Relaxed structures: I4/mcm TiSb2(112) on Pm-3m ErMg(111)

1 cell of TiSb2(112) on 2 of ErMg(111), with [11-1] along [10-1]; the film is strained by −2.8% and −4.3% in the plane and +3.4% along its normal. The learned potential PET-MAD placed the film on the substrate, for up to three pairs of terminations. DFT then relaxed up to 6 Å on each side of the interface, with the rest of the substrate held and the rest of the film rigid, and the same atoms of each slab alone.

The interface (12 Er, 12 Mg, 20 Sb and 10 Ti atoms), relaxed in r2SCAN+rVV10:
54
Lattice="5.3012 0 0 0 9.182 0 0 0 38.4" pbc="T T F"
Mg 5.3 3.055 6.691
Mg 2.65 7.646 6.691
Er 2.649 1.523 7.734
Er 5.3 6.114 7.734
Mg 2.65 4.585 8.524
Mg 5.3 9.176 8.524
Er 5.3 3.057 9.754
Er 2.649 7.648 9.754
Mg 2.654 1.53 10.925
Mg 0.003 6.121 10.925
Er 0 0 11.969
Er 2.651 4.591 11.969
Mg 0 3.061 13.051
Mg 2.651 7.652 13.051
Er 2.655 1.534 14.118
Er 0.014 6.12 14.125
Mg 5.258 0.013 15.237
Mg 2.74 4.586 15.343
Er 0.121 3.068 16.232
Er 2.593 7.653 16.213
Mg 2.929 1.603 17.275
Mg 5.073 6.126 17.295
Er 0.414 0.097 18.499
Er 2.145 4.508 18.811
Sb 3.273 7.635 19.149
Sb 4.755 2.935 19.307
Ti 3.695 0.733 21.177
Ti 3.8 5.359 21.282
Sb 1.136 6.177 21.287
Sb 1.073 9.082 21.383
Sb 2.378 3.095 21.802
Sb 3.81 7.66 22.993
Sb 5 1.677 23.737
Ti 2.354 0.814 23.76
Sb 5.026 4.466 23.76
Ti 2.375 5.324 23.798
Sb 0.904 7.66 24.539
Sb 2.386 3.067 25.545
Ti 0.926 0.743 26.301
Ti 0.929 5.392 26.302
Sb 3.581 6.247 26.296
Sb 3.577 9.071 26.305
Sb 4.791 3.068 27.061
Sb 0.962 7.658 28.1
Sb 2.141 1.67 28.805
Sb 2.134 4.463 28.817
Ti 4.805 0.82 28.893
Ti 4.8 5.317 28.886
Sb 3.373 7.659 29.601
Sb 4.517 3.063 30.798
Ti 3.268 0.709 31.209
Ti 3.279 5.424 31.211
Sb 0.57 6.177 31.683
Sb 0.555 9.137 31.692

The strained slab of I4/mcm TiSb2(112) alone (20 Sb and 10 Ti atoms), relaxed in r2SCAN+rVV10:
30
Lattice="5.3012 0 0 0 9.182 0 0 0 25.6" pbc="T T F"
Sb 3.305 7.674 6.681
Sb 4.873 3.083 7.461
Sb 1.163 6.245 8.312
Sb 1.163 9.102 8.313
Ti 3.811 0.651 8.447
Ti 3.811 5.514 8.447
Sb 2.288 3.083 8.88
Sb 3.812 7.674 10.248
Sb 5.026 1.677 10.926
Sb 5.026 4.487 10.926
Ti 2.361 0.836 10.958
Ti 2.36 5.329 10.957
Sb 0.933 7.673 11.729
Sb 2.409 3.081 12.741
Ti 0.949 0.758 13.497
Ti 0.953 5.407 13.499
Sb 3.604 6.262 13.492
Sb 3.6 9.086 13.501
Sb 4.814 3.083 14.257
Sb 0.985 7.673 15.296
Sb 2.164 1.685 16.001
Sb 2.158 4.478 16.014
Ti 4.828 0.835 16.089
Ti 4.823 5.332 16.082
Sb 3.397 7.673 16.797
Sb 4.54 3.078 17.994
Ti 3.291 0.724 18.405
Ti 3.302 5.438 18.407
Sb 0.593 6.191 18.88
Sb 0.578 9.152 18.888

The interface (12 Er, 12 Mg, 20 Sb and 10 Ti atoms), relaxed in r2SCAN+rVV10:
54
Lattice="5.3012 0 0 0 9.182 0 0 0 38.4" pbc="T T F"
Mg 5.3 3.055 6.732
Mg 2.65 7.646 6.732
Er 2.649 1.523 7.776
Er 5.3 6.114 7.776
Mg 2.65 4.585 8.566
Mg 5.3 9.176 8.566
Er 5.3 3.057 9.795
Er 2.649 7.648 9.795
Mg 2.654 1.53 10.967
Mg 0.003 6.121 10.967
Er 0 0 12.01
Er 2.651 4.591 12.01
Mg 0 3.061 13.092
Mg 2.651 7.652 13.092
Er 2.64 1.536 14.169
Er 5.296 6.131 14.162
Mg 5.271 9.18 15.21
Mg 2.665 4.641 15.422
Er 0.05 3.013 16.229
Er 2.602 7.741 16.367
Mg 5.128 6.033 17.26
Mg 2.744 1.728 17.358
Er 0.133 9.154 18.418
Er 2.207 4.616 18.889
Sb 4.785 2.957 19.289
Sb 2.793 8.921 19.36
Sb 4.481 6.288 20.08
Ti 1.715 2.024 20.688
Ti 1.599 7.031 20.875
Sb 0.062 0.071 21.583
Sb 1.605 4.512 22.034
Sb 2.783 1.413 23.217
Ti 0.065 6.87 23.203
Ti 0.103 2.323 23.262
Sb 2.75 7.777 23.283
Sb 3.874 4.584 23.891
Sb 0.132 9.18 24.977
Ti 3.96 2.323 25.744
Sb 1.311 3.178 25.737
Sb 1.307 6.002 25.746
Ti 3.957 6.856 25.742
Sb 2.513 -0.001 26.501
Sb 3.978 4.589 27.535
Sb 5.157 1.403 28.267
Ti 2.523 2.254 28.302
Ti 2.528 6.927 28.306
Sb 5.162 7.775 28.258
Sb 1.086 4.59 29.036
Sb 2.595 9.178 30.235
Ti 0.979 2.371 30.688
Ti 0.974 6.809 30.684
Sb 3.572 3.158 31.104
Sb 3.563 6.019 31.108
Sb 5.299 0 31.683

The strained slab of I4/mcm TiSb2(112) alone (20 Sb and 10 Ti atoms), relaxed in r2SCAN+rVV10:
30
Lattice="5.3012 0 0 0 9.182 0 0 0 25.6" pbc="T T F"
Sb 2.591 0.021 6.85
Sb 4.295 3.179 7.47
Sb 4.294 6.046 7.471
Ti 1.571 2.403 7.839
Ti 1.57 6.822 7.839
Sb 5.284 0.021 8.266
Sb 1.513 4.612 9.51
Ti 0.028 2.273 10.242
Ti 0.029 6.951 10.244
Sb 2.702 1.421 10.287
Sb 2.703 7.802 10.286
Sb 3.896 4.612 11.021
Sb 0.086 0.021 12.043
Ti 3.926 2.345 12.803
Sb 1.276 3.2 12.796
Sb 1.272 6.024 12.805
Ti 3.922 6.878 12.801
Sb 2.478 0.021 13.56
Sb 3.944 4.61 14.594
Sb 5.123 1.425 15.326
Sb 5.127 7.797 15.316
Ti 2.488 2.275 15.361
Ti 2.493 6.949 15.365
Sb 1.051 4.612 16.095
Sb 2.561 0.017 17.294
Ti 0.944 2.393 17.746
Ti 0.94 6.831 17.743
Sb 3.538 3.179 18.163
Sb 3.529 6.041 18.167
Sb 5.264 0.022 18.742

The interface (12 Er, 12 Mg, 20 Sb and 10 Ti atoms), relaxed in r2SCAN+rVV10:
54
Lattice="5.3012 0 0 0 9.182 0 0 0 40.32" pbc="T T F"
Mg 5.3 3.055 7.248
Mg 2.65 7.646 7.248
Er 2.649 1.523 8.291
Er 5.3 6.114 8.291
Mg 2.65 4.585 9.082
Mg 5.3 9.176 9.082
Er 5.3 3.057 10.311
Er 2.649 7.648 10.311
Mg 2.654 1.53 11.483
Mg 0.003 6.121 11.483
Er 0 0 12.526
Er 2.651 4.591 12.526
Mg 0 3.061 13.608
Mg 2.651 7.652 13.608
Er 0.012 6.131 14.597
Er 2.691 1.55 14.687
Mg 0.078 0.023 15.78
Mg 2.668 4.634 15.945
Er 2.777 7.741 16.797
Er 0.04 3.088 16.875
Mg 0.15 6.174 17.652
Mg 2.726 1.685 17.861
Er 0.078 0.071 19.064
Sb 2.551 7.484 19.828
Sb 4.706 3.036 19.909
Er 2.167 4.436 19.892
Ti 4.926 6.231 20.423
Sb 5.156 8.617 21.998
Ti 3.913 1.89 22.607
Sb 1.32 2.617 22.591
Sb 1.12 5.435 22.635
Ti 3.74 6.329 22.791
Sb 2.356 8.719 23.392
Sb 3.847 4.051 24.466
Sb 5.053 0.905 25.221
Ti 2.406 1.738 25.244
Ti 2.369 6.402 25.248
Sb 5.024 7.258 25.273
Sb 0.938 4.062 26
Sb 2.428 8.666 27.036
Ti 0.966 1.837 27.774
Sb 3.61 2.663 27.826
Sb 3.631 5.47 27.8
Ti 0.977 6.306 27.791
Sb 4.853 8.683 28.489
Sb 1.039 4.051 29.77
Sb 2.233 7.296 30.235
Ti 4.843 1.676 30.335
Ti 4.873 6.474 30.278
Sb 2.16 0.922 30.367
Sb 3.599 4.03 31.271
Sb 4.569 8.851 32.281
Ti 3.531 6.429 32.6
Sb 0.836 6.422 33.042

The strained slab of I4/mcm TiSb2(112) alone (20 Sb and 10 Ti atoms), relaxed in r2SCAN+rVV10:
30
Lattice="5.3012 0 0 0 9.182 0 0 0 26.88" pbc="T T F"
Sb 2.567 6.472 6.914
Ti 5.163 6.359 7.308
Sb 4.119 3.935 7.616
Sb 5.093 8.768 8.664
Ti 3.804 1.974 9.597
Sb 1.194 2.679 9.575
Sb 1.15 5.5 9.715
Ti 3.805 6.303 9.66
Sb 2.356 8.747 10.172
Sb 3.858 4.126 11.451
Sb 5.078 0.969 12.129
Sb 5.075 7.336 12.146
Ti 2.421 1.78 12.164
Ti 2.424 6.496 12.177
Sb 0.992 4.137 12.92
Sb 2.45 8.734 13.957
Ti 0.989 1.905 14.695
Sb 3.633 2.731 14.747
Sb 3.653 5.538 14.721
Ti 0.999 6.374 14.713
Sb 4.875 8.751 15.411
Sb 1.061 4.119 16.692
Ti 4.895 6.542 17.199
Sb 2.255 7.364 17.157
Sb 2.183 0.99 17.288
Ti 4.866 1.744 17.256
Sb 3.621 4.098 18.192
Sb 4.592 8.919 19.203
Ti 3.553 6.497 19.521
Sb 0.858 6.49 19.964
